Relaxed structures from a DFT study of a Si vacancy near the interface of HfO2/SiO2 on Si0.75Ge0.25(001) strained to Si

They can include metastable forms and reference structures, such as a clean host or a free molecule. Learned potentials proposed many of the starting structures, and made any amorphous part.

A periodic cell (Ge22H4Hf33O130Si99, charge +2), relaxed in r2SCAN:
288
Lattice="10.8885 0 0 0 10.8885 0 1.0626 -0.3853 38.1647" pbc="T T T"
O 2.837 2.778 0.152
Si 4.043 3.875 0.229
O 8.312 8.148 0.209
Si 9.475 9.283 0.207
Si 1.586 1.762 0.336
Si 1.996 7.058 0.299
Si 4.08 9.412 0.316
Si 7.21 6.983 0.412
Si 7.497 1.81 0.494
Si 9.144 3.586 0.508
Si 0.249 8.153 1.535
Ge 2.831 0.083 1.6
Si 5.674 2.795 1.641
Si 8.504 0.06 1.675
Si 3.052 5.502 1.68
Ge 5.591 8.184 1.681
Ge 0.06 2.757 1.812
Ge 8.31 5.395 1.788
Si 4.288 1.42 2.99
Ge 1.555 4.194 3.048
Si 9.817 6.806 2.989
Si 1.523 9.533 3.002
Ge 7.015 9.62 3.01
Si 4.313 6.814 3.137
Si 9.758 1.296 3.212
Si 6.901 4.107 3.172
Si 5.588 0.057 4.43
Si 2.903 8.21 4.42
Ge 8.408 8.167 4.419
Si 0.267 -0.037 4.509
Ge 2.929 2.75 4.503
Si 8.335 2.724 4.459
Si 0.202 5.508 4.495
Si 5.623 5.486 4.553
Si 6.958 1.388 5.776
Si 9.726 4.09 5.808
Si 1.558 6.875 5.809
Si 9.758 9.544 5.815
Si 4.266 9.553 5.826
Si 1.588 1.295 5.924
Si 4.234 4.207 5.912
Si 7.016 6.829 5.855
Ge 8.376 0.048 7.154
Si 0.223 2.749 7.203
Ge 5.571 2.714 7.189
Si 8.365 5.446 7.187
Ge 11.043 8.135 7.245
Si 5.69 8.254 7.204
Ge 2.916 5.655 7.366
Si 2.913 10.775 7.358
Si 9.746 1.383 8.542
Si 4.264 1.338 8.611
Si 1.541 4.141 8.585
Ge 6.96 4.119 8.56
Si 9.662 6.77 8.598
Si 7.055 9.576 8.562
Ge 4.34 7.18 8.893
Ge 1.544 9.276 8.866
Si 5.681 -0.003 9.936
Si 2.932 2.79 9.926
Si 10.991 -0.028 9.966
Ge 8.336 2.691 9.998
Si 5.65 5.483 10.024
Si 11.057 5.468 9.962
Si 8.345 8.177 9.963
Si 4.379 9.245 10.964
Si 1.554 1.35 11.123
Si 1.486 7.035 11.113
Si 9.709 4.091 11.306
Si 7.04 6.784 11.337
Si 6.94 1.346 11.41
Si 4.274 4.138 11.362
Si 9.617 9.568 11.389
Ge 2.972 -0.12 12.326
Si 2.924 5.686 12.549
Ge 11.078 2.629 12.568
Ge 5.668 8.154 12.717
Si 11.039 8.2 12.673
Si 8.265 -0.009 12.815
Si 5.606 2.735 12.774
Ge 8.347 5.422 12.764
Ge 1.563 4.166 13.792
Si 1.63 9.573 13.841
Si 4.224 1.23 13.942
Si 9.736 1.303 14.045
Si 9.741 6.839 14.09
Si 4.197 6.907 14.142
Si 6.955 4.061 14.193
Ge 6.98 9.529 14.339
Si 2.622 2.518 15.136
Si 10.928 5.212 15.247
Si 0.532 0.18 15.262
Si 8.712 2.939 15.348
Si 3.226 8.754 15.346
Si 5.793 5.74 15.442
Si 5.005 10.422 15.384
O 1.487 1.453 15.623
Si 8.224 7.823 15.629
O 9.832 4.078 15.757
O 7.02 6.749 15.813
H 0.833 5.786 16.348
O 3.059 3.276 16.495
O 8.208 2.144 16.671
O 11.219 10.255 16.663
H 5.234 0.029 16.769
O 2.452 8.624 16.804
O 5.078 5.432 16.861
O 8.857 8.044 17.115
Si 1.263 9.354 17.675
O 6.501 3.575 17.931
Si 2.588 3.339 18.063
O 10.038 5.891 18.124
Si 7.859 2.713 18.162
O 1.072 3.959 18.18
Si 5.317 4.633 18.253
O 11.185 8.246 18.331
Si 9.766 7.473 18.361
O 9.235 3.459 18.623
O 2.656 1.849 18.651
O 3.835 4.153 18.731
Si 10.515 4.475 18.799
O 1.949 10.241 18.828
O 7.393 1.538 19.136
O 5.943 5.538 19.431
Si 2.061 0.747 19.668
O 8.993 7.717 19.779
O 0.566 1.275 20.03
O 6.655 10.077 20.129
Si 7.517 0.552 20.411
O 10.741 4.725 20.36
O 9.121 0.277 20.542
O 2.94 0.583 21.002
Si 6.39 5.18 20.957
Si 10.379 1.035 21.195
O 7.838 4.523 21.203
Si 9.194 7.988 21.379
Hf 5.992 8.807 21.475
O 5.286 4.151 21.586
O 6.389 6.659 21.642
O 10.374 8.949 21.704
O 7.083 1.204 21.811
O 3.256 5.752 21.811
O 10.023 2.42 22.035
Hf 9.719 4.464 21.982
O 4.143 8.226 22.016
O 9.319 6.577 22.225
O 7.859 8.575 22.202
O 2.857 3.136 22.311
Si 3.891 4.361 22.346
O 1.547 7.69 22.295
O 11.019 0.274 22.477
Si 3.012 7.18 22.517
O 5.38 10.282 22.733
Hf 3.151 1.033 22.931
O 11.291 4.809 23.291
Hf 0.689 9.227 23.265
O 2.577 9.956 23.425
Hf 7.576 6.638 23.485
Hf 6.576 0.845 23.701
O 4.898 1.953 23.739
O 1.587 1.807 23.871
O 3.837 4.597 24.002
O 6.467 5.01 23.972
Hf 10.431 1.535 24.104
O 8.858 4.858 24.089
O 8.405 1.98 24.16
O 3.343 7.207 24.193
O 5.874 7.617 24.18
Hf 1.843 3.822 24.323
Hf 4.427 9.195 24.284
O 11.456 7.824 24.804
Hf 10.424 6.027 24.884
O 8.724 7.445 24.938
O 10.637 10.602 24.884
Hf 5.033 5.923 25.138
O 6.212 10.142 25.05
O 3.707 0.329 25.21
Hf 7.499 3.604 25.167
O 10.996 3.066 25.406
O 1.373 5.474 25.615
O 6.576 1.668 25.702
Hf 4.535 2.196 25.874
O 2.708 3.007 26.05
O 5.581 4.009 26.084
Hf 2.146 7.312 26.161
O 3.706 8.766 26.183
O 6.69 6.271 26.478
O 3.751 6.02 26.663
O 8.601 9.763 26.674
O 9.783 5.989 26.76
Hf 6.818 -0.253 26.914
Hf 8.293 7.58 26.936
Hf 10.519 10.421 26.939
O 1.451 0.774 27.014
O 1.271 9.114 27.022
O 7.987 3.751 27.063
Hf 3.014 10.47 27.057
O 9.92 1.452 27.192
Hf 0.93 2.713 27.305
O 4.68 0.89 27.51
O 6.498 8.809 27.72
Hf 6.499 4.912 28.045
O 1.922 6.889 28.224
O 9.966 7.933 28.178
O 7.256 1.126 28.349
O 10.381 3.908 28.363
Hf 8.866 2.49 28.532
O 2.234 3.78 28.479
O 4.895 3.662 28.613
Hf 3.367 5.467 28.645
O 8.017 6.162 28.705
Hf 9.949 5.852 28.901
O 5.212 6.384 29.006
O 2.764 9.704 29.019
O 10.613 10.327 29.03
Hf 0.825 8.507 29.129
Hf 5.586 1.873 29.355
O 0.914 1.862 29.52
Hf 5.764 8.32 29.547
O 7.286 3.461 29.564
O 5.393 10.468 29.813
O 3.722 1.497 30.068
O 11.052 6.939 30.284
O 9.259 1.868 30.436
Hf 2.349 2.962 30.358
O 2.891 5.114 30.541
O 7.377 8.201 30.539
Hf 10.887 0.483 30.739
Hf 3.59 10.349 30.671
O 9.528 4.649 30.913
O 0.922 9.358 31.045
O 4.4 8.46 31.059
O 5.85 2.486 31.407
Hf 7.919 3.232 31.545
O 1.94 0.852 31.774
O 1.055 3.684 31.823
Si 10.573 4.496 32.123
Si 7.703 8.407 32.105
O 3.503 3.383 32.233
O 7.073 4.915 32.254
Hf 11.154 7.862 32.284
O 9.879 0.086 32.446
O 2.386 7.211 32.432
O 9.164 7.849 32.388
O 7.451 9.954 32.486
Hf 2.507 5.182 32.607
Si 4.828 2.596 32.674
O 7.811 1.714 32.821
O 11.226 5.81 32.789
O 6.497 7.587 32.928
O 3.213 9.836 32.873
Si 8.406 0.245 33.084
O 4.252 1.127 33.086
O 4.719 5.939 33.112
Hf 4.053 7.951 33.108
Si 2.744 0.472 33.154
O 9.768 3.581 33.241
Si 6.368 5.935 33.251
O 5.431 3.318 34.018
O 11.203 8.702 34.104
O 1.923 0.777 34.483
O 2.425 5.184 34.589
O 8.266 0.058 34.719
O 7.177 5.836 34.679
Si 9.979 3.431 34.886
O 3.42 7.606 34.995
O 11.502 2.885 35.262
O 9.259 7.462 35.446
O 3.484 2.537 35.538
O 8.798 2.502 35.464
Si 5.109 2.793 35.531
O 9.635 4.903 35.456
Si 10.764 8.122 35.524
Si 1.95 1.959 35.591
Si 8.485 6.05 35.617
Si 2.442 6.442 35.591
Si 7.806 1.236 35.713
O 6.194 1.571 35.701
O 11.831 6.978 35.937
O 5.435 3.786 36.806
O 10.804 9.204 36.793
O 1.848 1.27 37.073
O 2.863 5.867 37.079
O 7.875 5.974 37.14
O 8.112 0.764 37.237
H 5.79 9.595 37.274
H 10.736 3.67 37.381
O 4.025 7.922 38.052

A periodic cell (Ge22H4Hf33O130Si99, charge +2), relaxed in r2SCAN:
288
Lattice="10.8885 0 0 0 10.8885 0 1.0626 -0.3853 38.1647" pbc="T T T"
O 2.84 2.802 0.125
Si 4.053 3.89 0.193
O 8.31 8.162 0.169
Si 9.478 9.291 0.167
Si 1.593 1.781 0.303
Si 2.003 7.074 0.261
Si 4.08 9.423 0.258
Si 7.513 1.813 0.44
Si 9.166 3.588 0.44
Si 7.215 6.991 0.376
Ge 2.832 0.091 1.549
Si 0.248 8.165 1.491
Si 8.524 0.079 1.634
Si 5.695 2.788 1.59
Si 3.068 5.527 1.638
Ge 5.598 8.208 1.633
Ge 8.339 5.393 1.726
Ge 0.06 2.775 1.782
Si 4.304 1.409 2.925
Si 9.828 6.809 2.943
Si 1.499 9.567 2.943
Ge 1.559 4.231 2.982
Ge 7.028 9.643 2.952
Si 6.947 4.087 3.105
Si 4.334 6.832 3.091
Si 9.763 1.313 3.185
Si 2.886 8.246 4.319
Si 5.621 0.068 4.391
Ge 2.931 2.767 4.395
Ge 8.41 8.184 4.366
Si 0.255 -0.017 4.489
Si 8.353 2.727 4.455
Si 0.201 5.513 4.465
Si 5.677 5.469 4.455
Si 1.594 6.893 5.725
Si 4.258 9.556 5.73
Si 1.588 1.385 5.833
Si 6.973 1.388 5.778
Si 9.726 4.114 5.816
Si 4.286 4.168 5.771
Si 7.014 6.83 5.793
Si 9.746 9.537 5.791
Ge 3.185 5.792 7.145
Si 5.429 8.005 7.083
Si 2.969 0.026 7.189
Ge 8.294 -0.045 7.177
Si 0.269 2.81 7.199
Ge 5.602 2.764 7.177
Si 8.367 5.5 7.196
Ge 0.206 8.157 7.196
Si 9.738 1.377 8.524
Si 1.698 4.273 8.511
Si 6.859 9.402 8.525
Si 4.29 1.38 8.587
Ge 6.841 4.288 8.598
Si 9.718 6.811 8.597
Ge 1.724 9.42 8.597
Si 5.672 -0.003 9.942
Si 11.08 -0.043 9.912
Si 2.959 2.84 9.913
Ge 8.306 2.75 9.958
Si 11.133 5.469 9.954
Si 5.383 5.698 10.04
Ge 3.242 7.871 9.994
Si 8.317 8.175 9.952
Si 1.553 1.409 11.11
Si 9.714 4.125 11.265
Si 6.957 6.844 11.33
Si 4.388 9.517 11.312
Si 9.68 9.544 11.342
Si 6.99 1.334 11.39
Si 4.29 4.13 11.413
Si 1.585 6.793 11.363
Ge 2.936 0.09 12.509
Ge 11.054 2.652 12.563
Ge 8.329 5.458 12.716
Si 11.089 8.182 12.683
Si 8.334 -0.022 12.812
Si 5.659 2.725 12.778
Si 2.946 5.513 12.782
Ge 5.709 8.218 12.834
Ge 1.529 4.058 13.929
Si 1.629 9.591 13.884
Si 4.273 1.318 14.071
Si 9.766 1.317 14.076
Si 9.74 6.845 14.081
Si 6.979 4.088 14.181
Si 4.228 6.916 14.215
Ge 7.048 9.553 14.407
Si 0.529 0.156 15.332
Si 2.624 2.484 15.271
Si 10.899 5.211 15.285
Si 8.699 2.952 15.36
Si 3.241 8.769 15.382
Si 5.04 10.434 15.438
Si 5.828 5.753 15.481
Si 8.26 7.825 15.666
O 1.562 1.346 15.759
O 9.79 4.103 15.813
O 7.062 6.746 15.873
H 0.793 5.83 16.371
O 3.067 3.289 16.593
O 8.173 2.157 16.674
O 11.161 10.21 16.714
H 5.263 0.003 16.838
O 2.45 8.639 16.83
O 5.102 5.411 16.887
O 8.907 8.05 17.142
Si 1.255 9.345 17.712
O 6.48 3.551 18.002
Si 7.849 2.698 18.181
Si 2.591 3.363 18.151
O 1.065 3.958 18.228
O 10.029 5.878 18.157
Si 5.318 4.639 18.295
Si 9.784 7.462 18.399
O 11.215 8.217 18.395
O 9.227 3.44 18.647
O 2.684 1.878 18.745
O 3.83 4.203 18.8
Si 10.5 4.463 18.831
O 1.948 10.259 18.838
O 7.406 1.497 19.133
O 5.963 5.559 19.451
Si 2.061 0.745 19.706
O 8.99 7.706 19.804
O 0.561 1.273 20.051
O 6.659 10.052 20.137
Si 7.52 0.528 20.418
O 10.73 4.717 20.39
O 9.123 0.257 20.566
O 2.928 0.547 21.04
Si 6.392 5.176 20.975
Si 10.377 1.022 21.214
O 7.835 4.512 21.224
Si 9.191 7.978 21.402
Hf 5.992 8.79 21.485
O 5.284 4.143 21.588
O 6.39 6.651 21.668
O 10.371 8.94 21.721
O 7.077 1.189 21.811
O 3.249 5.737 21.816
Hf 9.71 4.448 22.007
O 4.142 8.21 22.026
O 10.019 2.405 22.055
O 9.319 6.567 22.248
O 7.856 8.566 22.224
O 2.855 3.119 22.318
Si 3.887 4.346 22.348
O 1.544 7.678 22.301
O 11.023 0.263 22.492
Si 3.008 7.166 22.522
O 5.376 10.269 22.737
Hf 3.15 1.016 22.958
O 11.291 4.802 23.302
Hf 0.688 9.215 23.276
O 2.576 9.936 23.445
Hf 7.577 6.629 23.503
Hf 6.574 0.833 23.702
O 4.902 1.948 23.745
O 1.583 1.796 23.886
O 3.836 4.582 24.005
O 6.466 4.996 23.973
Hf 10.428 1.521 24.118
O 8.856 4.847 24.105
O 8.402 1.967 24.164
O 3.341 7.191 24.198
O 5.872 7.605 24.192
Hf 1.842 3.812 24.328
Hf 4.428 9.178 24.286
O 11.458 7.81 24.811
Hf 10.427 6.016 24.892
O 8.73 7.44 24.948
O 10.631 10.583 24.888
Hf 5.031 5.908 25.136
O 6.21 10.13 25.051
O 3.706 0.325 25.207
Hf 7.497 3.591 25.168
O 10.993 3.06 25.41
O 1.375 5.462 25.624
O 6.576 1.655 25.709
Hf 4.537 2.189 25.879
O 2.709 2.995 26.054
O 5.582 3.998 26.085
Hf 2.148 7.301 26.161
O 3.707 8.757 26.185
O 6.694 6.256 26.473
O 3.754 6.009 26.663
O 8.595 9.753 26.677
O 9.784 5.975 26.765
Hf 6.812 -0.265 26.914
Hf 8.29 7.572 26.939
Hf 10.513 10.405 26.939
O 1.445 0.762 27.006
O 1.27 9.103 27.02
O 7.988 3.74 27.061
Hf 3.01 10.461 27.052
O 9.915 1.438 27.181
Hf 0.929 2.702 27.304
O 4.678 0.876 27.509
O 6.491 8.792 27.711
Hf 6.5 4.9 28.041
O 1.928 6.881 28.224
O 9.966 7.926 28.175
O 7.257 1.111 28.35
O 10.381 3.894 28.36
Hf 8.866 2.477 28.524
O 2.231 3.772 28.476
O 4.893 3.647 28.604
Hf 3.367 5.455 28.639
O 8.015 6.152 28.702
Hf 9.947 5.838 28.896
O 5.213 6.368 29.002
O 2.761 9.697 29.011
O 10.61 10.317 29.028
Hf 0.827 8.496 29.121
Hf 5.586 1.861 29.346
O 0.915 1.848 29.509
Hf 5.76 8.305 29.536
O 7.285 3.449 29.555
O 5.393 10.454 29.805
O 3.722 1.485 30.061
Hf 2.35 2.949 30.349
O 11.055 6.926 30.275
O 9.262 1.862 30.43
O 2.895 5.1 30.536
O 7.377 8.185 30.52
Hf 10.888 0.474 30.73
Hf 3.591 10.337 30.66
O 9.524 4.647 30.894
O 4.394 8.445 31.045
O 0.925 9.348 31.036
O 5.847 2.478 31.392
Hf 7.918 3.223 31.532
O 1.939 0.843 31.764
O 1.049 3.675 31.807
Si 10.569 4.49 32.103
Si 7.701 8.395 32.085
O 3.495 3.367 32.228
O 7.07 4.91 32.229
Hf 11.151 7.85 32.266
O 9.874 0.073 32.432
O 2.381 7.199 32.418
O 9.16 7.839 32.374
O 7.444 9.943 32.457
Hf 2.502 5.17 32.593
Si 4.825 2.585 32.657
O 7.804 1.701 32.805
O 11.221 5.798 32.779
O 6.491 7.578 32.907
O 3.215 9.825 32.859
Si 8.399 0.232 33.06
Si 2.747 0.461 33.141
O 4.255 1.115 33.074
O 4.715 5.927 33.096
Hf 4.05 7.938 33.09
O 9.754 3.572 33.214
Si 6.364 5.926 33.228
O 5.438 3.312 33.993
O 11.206 8.701 34.079
O 1.927 0.766 34.471
O 2.421 5.173 34.575
O 8.254 0.039 34.693
O 7.175 5.828 34.654
Si 9.973 3.422 34.857
O 3.416 7.598 34.977
O 11.501 2.881 35.219
O 8.8 2.487 35.437
O 9.63 4.893 35.431
O 9.259 7.456 35.415
O 3.486 2.537 35.512
Si 5.112 2.79 35.505
Si 10.762 8.121 35.495
Si 1.951 1.962 35.561
Si 8.484 6.045 35.587
Si 2.435 6.436 35.569
Si 7.803 1.223 35.682
O 6.193 1.566 35.683
O 11.825 6.975 35.915
O 5.442 3.793 36.77
O 10.803 9.212 36.753
O 1.844 1.288 37.049
O 2.856 5.862 37.057
O 7.873 5.977 37.11
O 8.12 0.741 37.2
H 5.78 9.618 37.216
H 10.785 3.659 37.321
O 4.034 7.928 37.992

A periodic cell (Ge22H4Hf33O130Si99, net moment 2 μB), relaxed in r2SCAN:
288
Lattice="10.8885 0 0 0 10.8885 0 1.0626 -0.3853 38.1647" pbc="T T T"
O 2.845 2.783 0.082
O 8.314 8.155 0.131
Si 4.049 3.882 0.226
Si 9.481 9.288 0.204
Si 1.598 1.765 0.334
Si 2.006 7.076 0.3
Si 4.078 9.41 0.292
Si 7.211 6.998 0.409
Si 7.506 1.82 0.492
Si 9.147 3.591 0.493
Si 0.25 8.157 1.503
Ge 2.831 0.079 1.553
Si 8.521 0.07 1.639
Si 5.681 2.799 1.609
Si 3.068 5.52 1.649
Ge 5.595 8.199 1.641
Ge 8.31 5.408 1.744
Ge 0.07 2.77 1.772
Si 4.297 1.41 2.944
Ge 1.555 4.224 3.013
Si 9.822 6.807 2.968
Si 1.521 9.541 2.975
Ge 7.027 9.637 2.976
Si 6.916 4.112 3.142
Si 4.336 6.824 3.115
Si 9.767 1.312 3.183
Ge 8.412 8.18 4.349
Si 5.62 0.075 4.37
Si 8.346 2.734 4.437
Ge 2.933 2.763 4.384
Si 2.91 8.217 4.374
Si 0.26 -0.027 4.477
Si 0.205 5.521 4.455
Si 5.647 5.49 4.522
Si 1.588 1.378 5.821
Si 6.974 1.394 5.767
Si 9.725 4.114 5.8
Si 4.248 4.158 5.822
Si 1.585 6.866 5.774
Si 7.035 6.856 5.821
Si 9.746 9.537 5.784
Si 4.29 9.575 5.754
Ge 8.347 0.012 7.139
Si 5.667 8.242 7.123
Si 2.974 0.039 7.175
Ge 5.6 2.746 7.157
Si 0.215 2.755 7.169
Si 8.387 5.5 7.184
Ge 2.95 5.566 7.238
Ge 11.076 8.155 7.177
Si 9.739 1.374 8.511
Si 1.559 4.135 8.547
Si 4.29 1.38 8.594
Ge 6.872 4.251 8.554
Si 9.723 6.808 8.606
Ge 1.688 9.45 8.552
Si 6.993 9.535 8.56
Si 5.678 0.02 9.936
Si 11.071 -0.043 9.904
Ge 8.312 2.737 9.949
Si 2.939 2.803 9.904
Si 5.42 5.65 9.946
Ge 3.208 7.888 9.858
Si 8.343 8.182 9.943
Si 11.096 5.449 9.953
Si 1.549 1.383 11.118
Si 4.377 9.486 11.245
Si 9.693 4.114 11.276
Si 1.605 6.791 11.304
Si 6.938 6.836 11.276
Si 9.693 9.535 11.344
Si 6.988 1.341 11.392
Si 4.286 4.137 11.362
Ge 2.935 0.048 12.471
Ge 11.048 2.644 12.544
Si 2.948 5.512 12.739
Ge 8.302 5.456 12.679
Si 11.107 8.167 12.654
Si 8.334 -0.027 12.798
Si 5.645 2.727 12.752
Ge 5.694 8.205 12.778
Ge 1.536 4.051 13.911
Si 1.631 9.574 13.877
Si 4.262 1.301 14.035
Si 9.727 6.84 14.045
Si 9.761 1.312 14.067
Si 6.963 4.088 14.157
Si 4.231 6.906 14.19
Ge 7.038 9.534 14.375
Si 2.626 2.471 15.23
Si 10.884 5.204 15.23
Si 0.532 0.155 15.305
Si 8.691 2.957 15.323
Si 3.251 8.761 15.36
Si 5.042 10.423 15.4
Si 5.834 5.752 15.451
Si 8.256 7.824 15.625
O 1.561 1.345 15.758
O 9.78 4.102 15.808
O 7.069 6.736 15.88
H 0.753 5.835 16.332
O 3.083 3.258 16.576
O 8.157 2.178 16.659
O 11.17 10.219 16.708
H 5.256 -0.004 16.803
O 2.468 8.641 16.83
O 5.121 5.398 16.875
O 8.907 8.047 17.122
Si 1.264 9.346 17.686
Si 2.598 3.356 18.117
O 6.475 3.537 18.064
Si 7.857 2.697 18.163
O 1.071 3.954 18.218
O 10.032 5.885 18.175
Si 5.314 4.641 18.28
Si 9.787 7.474 18.367
O 11.219 8.227 18.388
O 9.231 3.438 18.651
O 2.682 1.885 18.756
O 3.825 4.204 18.788
Si 10.508 4.46 18.808
O 1.945 10.253 18.841
O 7.453 1.477 19.119
O 5.942 5.568 19.453
Si 2.056 0.742 19.691
O 9.002 7.724 19.794
O 11.443 1.266 20.054
O 6.66 10.058 20.146
Si 7.525 0.533 20.416
O 10.737 4.696 20.381
O 9.119 0.242 20.613
O 2.916 0.551 21.041
Si 6.387 5.175 20.964
Si 10.383 1.019 21.223
O 7.832 4.518 21.231
Si 9.196 7.978 21.389
Hf 5.996 8.785 21.477
O 5.284 4.143 21.595
O 6.384 6.646 21.672
O 10.367 8.939 21.747
O 7.062 1.206 21.802
O 3.251 5.742 21.826
Hf 9.718 4.45 21.988
O 4.144 8.215 22.042
O 10.024 2.403 22.068
O 9.322 6.565 22.239
O 7.856 8.558 22.217
O 2.851 3.126 22.327
O 1.546 7.68 22.315
Si 3.889 4.349 22.352
O 11.04 0.267 22.502
Si 3.011 7.169 22.532
O 5.39 10.263 22.738
Hf 3.143 1.018 22.95
O 11.29 4.801 23.306
Hf 0.691 9.219 23.288
Hf 7.581 6.622 23.494
O 2.582 9.939 23.453
Hf 6.575 0.838 23.694
O 4.899 1.944 23.743
O 1.587 1.8 23.896
O 3.839 4.584 24.011
O 6.468 4.994 23.98
Hf 10.431 1.526 24.123
O 8.858 4.85 24.111
O 8.404 1.966 24.167
O 3.345 7.192 24.208
O 5.878 7.603 24.199
Hf 1.843 3.815 24.334
Hf 4.436 9.18 24.288
O 11.459 7.814 24.823
Hf 10.427 6.018 24.895
O 8.728 7.439 24.948
O 10.633 10.587 24.897
Hf 5.037 5.91 25.144
O 6.216 10.136 25.053
O 3.711 0.324 25.218
Hf 7.5 3.593 25.173
O 10.996 3.061 25.419
O 1.378 5.466 25.627
O 6.576 1.659 25.705
Hf 4.538 2.186 25.88
O 2.713 2.998 26.061
O 5.585 3.999 26.091
Hf 2.153 7.303 26.172
O 3.712 8.759 26.191
O 6.696 6.261 26.483
O 3.757 6.01 26.669
O 8.599 9.757 26.682
O 9.787 5.983 26.77
Hf 6.815 -0.256 26.917
Hf 8.296 7.574 26.943
O 1.451 0.763 27.011
O 1.278 9.107 27.029
Hf 10.518 10.407 26.952
O 7.993 3.745 27.065
Hf 3.016 10.461 27.064
O 9.92 1.44 27.192
Hf 0.936 2.703 27.318
O 4.687 0.879 27.512
O 6.49 8.805 27.717
Hf 6.506 4.904 28.052
O 1.94 6.89 28.231
O 9.971 7.934 28.178
O 7.262 1.122 28.351
O 10.386 3.902 28.361
Hf 8.873 2.483 28.537
O 2.238 3.779 28.48
O 4.901 3.659 28.615
Hf 3.376 5.459 28.654
O 8.02 6.162 28.707
Hf 9.953 5.843 28.911
O 5.221 6.378 29.008
O 2.768 9.708 29.026
O 10.616 10.322 29.035
Hf 0.831 8.5 29.138
Hf 5.594 1.869 29.364
O 0.92 1.856 29.508
Hf 5.762 8.318 29.549
O 7.296 3.459 29.562
O 5.405 10.475 29.82
O 3.724 1.497 30.056
O 11.064 6.927 30.274
O 9.273 1.87 30.432
Hf 2.352 2.958 30.361
O 2.9 5.102 30.541
O 7.379 8.197 30.527
Hf 10.895 0.479 30.745
Hf 3.601 10.352 30.679
O 9.534 4.657 30.894
O 4.398 8.46 31.048
O 0.917 9.351 31.047
O 5.846 2.496 31.397
Hf 7.924 3.235 31.553
O 1.942 0.848 31.761
O 1.049 3.678 31.813
Si 10.571 4.495 32.114
Si 7.706 8.396 32.096
O 3.496 3.371 32.231
O 7.069 4.921 32.23
Hf 11.16 7.86 32.302
O 9.876 0.085 32.438
O 2.388 7.203 32.419
O 9.167 7.834 32.362
O 7.457 9.944 32.47
Hf 2.508 5.175 32.62
Si 4.828 2.592 32.673
O 7.801 1.698 32.787
O 11.229 5.804 32.781
O 6.494 7.582 32.911
O 3.207 9.829 32.858
O 4.258 1.109 33.044
Si 8.402 0.238 33.081
Si 2.744 0.468 33.15
O 4.719 5.934 33.098
Hf 4.049 7.942 33.118
O 9.747 3.58 33.212
Si 6.369 5.929 33.246
O 5.436 3.314 34.004
O 11.193 8.715 34.091
O 1.92 0.775 34.467
O 2.433 5.185 34.582
O 8.254 0.058 34.705
O 7.179 5.832 34.66
Si 9.97 3.429 34.875
O 3.409 7.599 34.975
O 11.498 2.88 35.209
O 8.778 2.501 35.414
O 9.631 4.909 35.417
O 9.253 7.465 35.398
O 3.48 2.54 35.481
Si 5.106 2.796 35.533
Si 10.753 8.133 35.523
Si 1.948 1.959 35.586
Si 8.483 6.056 35.617
Si 2.433 6.438 35.602
Si 7.797 1.234 35.714
O 6.184 1.562 35.669
O 11.814 6.968 35.884
O 5.439 3.795 36.781
O 10.814 9.21 36.77
O 1.853 1.273 37.051
O 2.846 5.871 37.073
O 7.872 5.983 37.12
O 8.121 0.772 37.219
H 10.711 3.643 37.341
H 5.791 9.601 37.251
O 4.03 7.922 37.979
